Relaxed structures: CsBe2I5

In CsBe2I5, one I atom in 20 (site 1 of 3) was replaced by S, Br or Te. All runs used one cell of 32 atoms, in which the atoms and the lattice relaxed.

CsBe2I5 (C2), relaxed in HSE06:
{"group": "C2", "cell": {"a": 12.122, "b": 6.3, "c": 8.469, "beta": 97.12}, "sites": [["Be", "4c", 0.165, 0.6762, 0.5866], ["Cs", "2a", 0, 0.0076, 0], ["I", "2b", 0, 0.8907, 0.5], ["I", "4c", 0.1623, 0.513, 0.8355], ["I", "4c", 0.1839, 0.4356, 0.3691]]}

S substituting for I (site 1 of 3) in CsBe2I5 (C2), 1 in 20, spin-polarized, relaxed in HSE06:
32
Lattice="1.2754 6.3 -8.4099 1.2754 -6.3 -8.4099 -12.0395 0 -0.1263" pbc="T T T"
I -5.458 0.218 -15.434
I -1.766 -0.462 -13.827
Be 0.049 -2.039 -13.383
Be -5.791 1.11 -13.258
S -4.107 2.122 -12.678
I 1.913 -0.658 -12.615
Be -2.422 1.11 -12.098
Be -8.262 -2.039 -11.972
I -0.567 2.714 -11.657
I -0.431 -3.559 -11.566
I -6.447 -0.462 -11.529
I -8.618 -3.063 -9.885
I -2.755 0.218 -9.922
I -8.591 3.271 -9.83
Cs -4.718 -3.029 -8.604
Cs -10.748 -6.221 -8.511
Cs 1.259 0.079 -8.435
Cs -4.77 3.271 -8.342
I -0.898 -3.029 -7.116
I -6.965 0.075 -7.077
I -0.871 3.237 -7.061
I -3.033 -0.4 -5.39
I -9.057 2.741 -5.38
I -8.921 -3.586 -5.289
Be -1.263 -2.053 -5.003
Be -7.28 1.099 -4.989
I -5.382 2.466 -4.268
I 0.638 -0.726 -4.205
Be -9.501 -2.053 -3.533
Be -3.484 1.099 -3.547
I -7.731 -0.4 -3.146
I -3.799 0.075 -1.459

S substituting for I (site 1 of 3) in CsBe2I5 (C2), 1 in 20, spin-polarized, relaxed in PBEsol:
32
Lattice="1.4314 6.0085 -8.03 1.4314 -6.0085 -8.03 -11.9515 0 0.1163" pbc="T T T"
Cs 2.855 0.004 -16.024
I -5.225 -0.011 -14.602
I -1.498 -0.39 -13.29
Be 0.316 -1.905 -12.766
Be -5.477 1.079 -12.493
I 2.147 -0.481 -12.045
S -3.829 2.122 -11.987
Be -2.181 1.079 -11.48
Be -7.973 -1.905 -11.207
I -0.29 2.619 -10.962
I -0.163 -3.34 -10.892
I -6.159 -0.39 -10.684
I -2.432 -0.011 -9.371
I -8.349 -3.028 -9.182
I -8.312 3.07 -9.139
Cs -4.522 2.978 -8.04
Cs -4.567 -3.031 -7.904
Cs -10.512 0.004 -7.949
I -0.777 -2.938 -6.804
I -0.74 2.981 -6.762
I -6.777 0.012 -6.663
I -2.974 -0.341 -5.166
I -8.926 2.669 -5.052
I -8.799 -3.389 -4.982
Be -1.16 -1.905 -4.726
Be -7.106 1.108 -4.623
I 0.716 -0.523 -4.015
I -5.26 2.532 -3.957
Be -3.415 1.108 -3.291
Be -9.36 -1.905 -3.188
I -7.546 -0.341 -2.748
I -3.743 0.012 -1.251

S substituting for I (site 1 of 3) in CsBe2I5 (C2), 1 in 20, spin-polarized, relaxed in r2SCAN:
32
Lattice="1.404 6.1626 -8.2339 1.404 -6.1626 -8.2339 -12.1289 0 0.047" pbc="T T T"
I -5.362 0.063 -15.007
I -1.583 -0.399 -13.589
Be 0.241 -1.966 -13.092
Be -5.639 1.093 -12.868
I 2.106 -0.549 -12.351
S -3.958 2.117 -12.327
Be -2.278 1.093 -11.787
Be -8.158 -1.966 -11.563
I -0.393 2.695 -11.286
I -0.256 -3.432 -11.221
I -6.333 -0.399 -11.066
I -2.555 0.063 -9.648
I -8.527 -3.069 -9.512
I -8.499 3.143 -9.479
Cs 1.387 0.024 -8.267
Cs -10.708 -6.138 -8.154
Cs -4.665 -3.047 -8.224
Cs -4.656 3.116 -8.197
I -0.821 -3.02 -6.942
I -0.794 3.094 -6.909
I -6.926 0.032 -6.847
I -3.02 -0.36 -5.281
I -9.065 2.73 -5.2
I -8.928 -3.467 -5.134
Be -1.206 -1.978 -4.857
Be -7.249 1.115 -4.785
I 0.702 -0.603 -4.117
I -5.362 2.525 -4.093
Be -3.475 1.115 -3.402
Be -9.519 -1.978 -3.33
I -7.705 -0.36 -2.905
I -3.799 0.032 -1.34

Br substituting for I (site 1 of 3) in CsBe2I5 (C2), 1 in 20, relaxed in HSE06:
32
Lattice="1.2131 6.3071 -8.3865 1.2131 -6.3071 -8.3865 -12.0039 0 -0.2136" pbc="T T T"
I -5.664 0.072 -15.499
I -1.853 -0.411 -13.775
Be -0.055 -2.017 -13.356
Be -5.943 1.099 -13.4
Br -4.182 2.27 -12.686
I 1.82 -0.645 -12.58
Be -8.309 -2.017 -12.017
Be -2.422 1.099 -11.973
I -6.512 -0.411 -11.598
I -0.513 -3.554 -11.549
I -0.663 2.758 -11.546
I -8.655 -3.038 -9.927
I -2.701 0.072 -9.874
I -8.636 3.221 -9.94
Cs -10.747 -6.246 -8.594
Cs -4.802 -3.101 -8.471
Cs -4.776 3.206 -8.515
Cs 1.169 0.061 -8.393
I -6.963 0.103 -7.139
I -0.922 3.27 -7.06
I -0.942 -3.086 -7.046
I -8.915 -3.549 -5.441
I -3.056 -0.4 -5.38
I -9.065 2.753 -5.437
Be -1.302 -2.054 -4.967
Be -7.28 1.124 -5.048
I -5.395 2.487 -4.3
I 0.607 -0.726 -4.193
Be -9.489 -2.054 -3.633
Be -3.511 1.124 -3.552
I -7.734 -0.4 -3.221
I -3.828 0.103 -1.461

Br substituting for I (site 1 of 3) in CsBe2I5 (C2), 1 in 20, relaxed in PBEsol:
32
Lattice="1.3092 6.0717 -8.0648 1.3092 -6.0717 -8.0648 -11.8548 0 -0.0457" pbc="T T T"
I -5.418 -0.017 -14.847
I -1.686 -0.363 -13.296
Be 0.125 -1.917 -12.827
Be -5.698 1.084 -12.793
I 1.964 -0.498 -12.097
Br -3.964 2.303 -12.12
Be -8.053 -1.917 -11.413
Be -2.23 1.084 -11.448
I -0.315 -3.392 -10.977
I -0.451 2.683 -10.972
I -6.241 -0.363 -10.944
I -8.401 -3.01 -9.367
I -2.51 -0.017 -9.393
I -8.4 3.026 -9.383
Cs 1.272 -0.014 -8.075
Cs -4.607 3.01 -8.128
Cs -10.509 6.058 -8.101
Cs -4.63 -3.061 -8.047
I -0.837 -3.046 -6.793
I -6.79 0.027 -6.816
I -0.836 3.061 -6.808
I -8.786 -3.389 -5.203
I -2.999 -0.364 -5.212
I -8.921 2.68 -5.199
Be -1.212 -1.948 -4.757
Be -7.117 1.108 -4.763
I -5.273 2.52 -4.055
I 0.655 -0.564 -4.032
Be -9.333 -1.948 -3.354
Be -3.429 1.108 -3.348
I -7.547 -0.364 -2.899
I -3.756 0.027 -1.295

Br substituting for I (site 1 of 3) in CsBe2I5 (C2), 1 in 20, relaxed in r2SCAN:
32
Lattice="1.2948 6.2132 -8.2354 1.2948 -6.2132 -8.2354 -12.0504 0 -0.0995" pbc="T T T"
I -5.564 0.008 -15.169
I -1.75 -0.374 -13.557
Be 0.067 -1.972 -13.106
Be -5.847 1.099 -13.096
I 1.942 -0.564 -12.353
Br -4.083 2.302 -12.403
Be -8.233 -1.972 -11.7
Be -2.319 1.099 -11.71
I -0.393 -3.475 -11.255
I -0.534 2.743 -11.251
I -6.416 -0.374 -11.249
I -8.584 3.12 -9.652
I -8.583 -3.057 -9.636
I -2.602 0.008 -9.636
Cs -10.718 -6.192 -8.325
Cs -4.718 3.116 -8.338
Cs -4.742 -3.097 -8.232
Cs 1.257 0.021 -8.245
I -6.928 0.052 -6.968
I -0.877 -3.093 -6.918
I -0.878 3.156 -6.934
I -8.926 -3.47 -5.32
I -3.049 -0.379 -5.302
I -9.067 2.738 -5.315
Be -1.257 -2.005 -4.864
Be -7.257 1.124 -4.898
I -5.378 2.526 -4.167
I 0.647 -0.632 -4.118
Be -9.498 -2.005 -3.471
Be -3.499 1.124 -3.437
I -7.706 -0.379 -3.033
I -3.827 0.052 -1.367

Te substituting for I (site 1 of 3) in CsBe2I5 (C2), 1 in 20, spin-polarized, relaxed in HSE06:
32
Lattice="1.2626 6.2696 -8.441 1.2626 -6.2696 -8.441 -12.1753 0 -0.1677" pbc="T T T"
I -5.67 0.204 -15.6
I -1.797 -0.432 -13.802
Be -6.069 1.142 -13.465
Be -0.004 -2.05 -13.407
I 1.894 -0.701 -12.662
Te -4.194 2.483 -12.745
Be -8.383 -2.05 -12.084
Be -2.319 1.142 -12.026
I -6.59 -0.432 -11.689
I -0.518 -3.551 -11.573
I -0.443 2.694 -11.622
I -8.719 -3.086 -10.003
I -8.711 3.229 -9.957
I -2.717 0.204 -9.891
Cs -4.797 -3.017 -8.742
Cs -10.9 0.033 -8.617
Cs 1.25 -6.236 -8.433
Cs -4.853 3.252 -8.307
I -0.939 -3.04 -7.093
I -7.018 0.046 -7.149
I -0.931 3.184 -7.047
I -9.132 2.719 -5.476
I -9.207 -3.576 -5.427
I -3.055 -0.425 -5.371
Be -7.363 1.072 -5.065
Be -1.251 -2.041 -4.983
I -5.456 2.423 -4.304
I 0.631 -0.671 -4.221
Be -9.662 -2.041 -3.626
Be -3.549 1.072 -3.544
I -7.858 -0.425 -3.238
I -3.895 0.046 -1.46

Te substituting for I (site 1 of 3) in CsBe2I5 (C2), 1 in 20, spin-polarized, relaxed in PBEsol:
32
Lattice="1.447 5.9579 -8.0992 1.447 -5.9579 -8.0992 -12.0879 0 0.1197" pbc="T T T"
I -5.317 0.079 -14.798
I -1.509 -0.357 -13.292
Be 0.302 -1.912 -12.831
Be -5.709 1.137 -12.72
I 2.17 -0.518 -12.149
Te -3.874 2.536 -12.089
Be -2.038 1.137 -11.458
Be -8.049 -1.912 -11.347
I -0.124 2.604 -10.985
I -0.208 -3.332 -10.941
I -6.238 -0.357 -10.886
I -2.43 0.079 -9.38
I -8.401 -3.038 -9.324
I -8.402 2.979 -9.273
Cs -4.559 -2.993 -8.17
Cs 1.43 5.888 -8.086
Cs -10.624 -0.07 -7.992
Cs -4.635 2.965 -7.909
I -0.792 -2.979 -6.806
I -0.793 2.92 -6.755
I -6.828 -0.074 -6.697
I -2.967 -0.37 -5.185
I -9.07 -3.354 -5.094
I -8.986 2.626 -5.138
Be -1.121 -1.903 -4.743
Be -7.185 1.052 -4.676
I 0.723 -0.477 -4.05
I -5.32 2.461 -3.99
Be -3.456 1.052 -3.303
Be -9.52 -1.903 -3.236
I -7.674 -0.37 -2.794
I -3.813 -0.074 -1.282

Te substituting for I (site 1 of 3) in CsBe2I5 (C2), 1 in 20, spin-polarized, relaxed in r2SCAN:
32
Lattice="1.3884 6.1451 -8.2775 1.3884 -6.1451 -8.2775 -12.2553 0 0.0051" pbc="T T T"
I -5.526 0.113 -15.187
I -1.629 -0.387 -13.577
Be 0.185 -1.99 -13.136
Be -5.92 1.139 -13.082
I 2.083 -0.604 -12.416
Te -4.045 2.51 -12.414
Be -8.275 -1.99 -11.692
Be -2.17 1.139 -11.746
I -0.341 -3.445 -11.251
I -6.461 -0.387 -11.251
I -0.266 2.678 -11.295
I -8.629 -3.093 -9.642
I -2.564 0.113 -9.64
I -8.618 3.106 -9.6
Cs -4.711 -3.028 -8.43
Cs -10.854 -0.016 -8.286
Cs 1.376 6.129 -8.264
Cs -4.767 3.117 -8.12
I -0.861 -3.04 -6.95
I -6.981 -0.024 -6.91
I -0.849 3.052 -6.908
I -9.213 -3.467 -5.255
I -3.026 -0.382 -5.291
I -9.137 2.701 -5.299
Be -1.188 -1.977 -4.867
Be -7.338 1.074 -4.858
I 0.694 -0.566 -4.139
I -5.433 2.468 -4.136
Be -9.679 -1.977 -3.406
Be -3.529 1.074 -3.414
I -7.841 -0.382 -2.981
I -3.885 -0.024 -1.363
